Relaxed point defects in HfSeTe (P21/m)

Each is one defect in a periodic cell, named by the atoms that it adds and removes. Nearby atoms may have rearranged, and its site needn't be the most stable one. Unless it was free, the lattice is the bulk crystal's, which may come from another functional.

One Se vacancy (Hf16Se15Te16), relaxed in r2SCAN+rVV10:
47
Lattice="6.5648 -7.737 6.5423 6.5648 7.737 6.5423 -26.5118 0 -12.9053" pbc="T T T"
Te -20.543 -2.902 -8.099
Te -20.559 0.967 -8.13
Se -17.186 -0.958 -7.945
Hf -18.204 -2.887 -6.424
Hf -15.008 -0.893 -6.384
Hf -18.228 0.967 -6.43
Hf -18.204 4.822 -6.424
Se -15.984 -2.91 -4.917
Se -15.984 4.844 -4.917
Se -16.046 0.967 -4.841
Te -12.674 -0.958 -4.659
Te -12.674 2.892 -4.659
Te -7.186 -3.044 -1.767
Te -14.132 0.967 -1.662
Te -13.978 -2.901 -1.556
Te -7.332 0.967 -1.608
Se -3.937 -0.982 -1.454
Se -10.621 -4.845 -1.403
Se -10.577 -0.892 -1.304
Se -10.577 2.826 -1.304
Hf -8.269 -1.255 -0.066
Hf -11.972 0.967 -0.052
Hf -8.269 3.189 -0.066
Hf -4.899 -2.961 0.095
Hf -1.804 -1.006 0.093
Hf -4.964 0.967 0.053
Hf -4.899 4.895 0.095
Hf -8.444 -4.91 0.158
Se -2.739 -6.77 1.616
Se -2.755 -2.905 1.644
Se -2.797 0.967 1.599
Se -2.755 4.839 1.644
Te 0.628 -0.918 1.724
Te 0.628 2.852 1.724
Te -6.199 -0.964 1.825
Te -6.199 2.899 1.825
Te -0.621 -2.758 4.776
Te -0.685 0.967 4.876
Se 2.628 -4.821 5.088
Se 2.643 -0.962 5.087
Se 2.643 2.896 5.087
Hf 4.761 -4.796 6.636
Hf 4.857 -0.949 6.624
Hf 1.634 0.967 6.638
Hf 4.857 2.883 6.624
Te 7.17 -0.974 8.321
Te 7.17 2.909 8.321
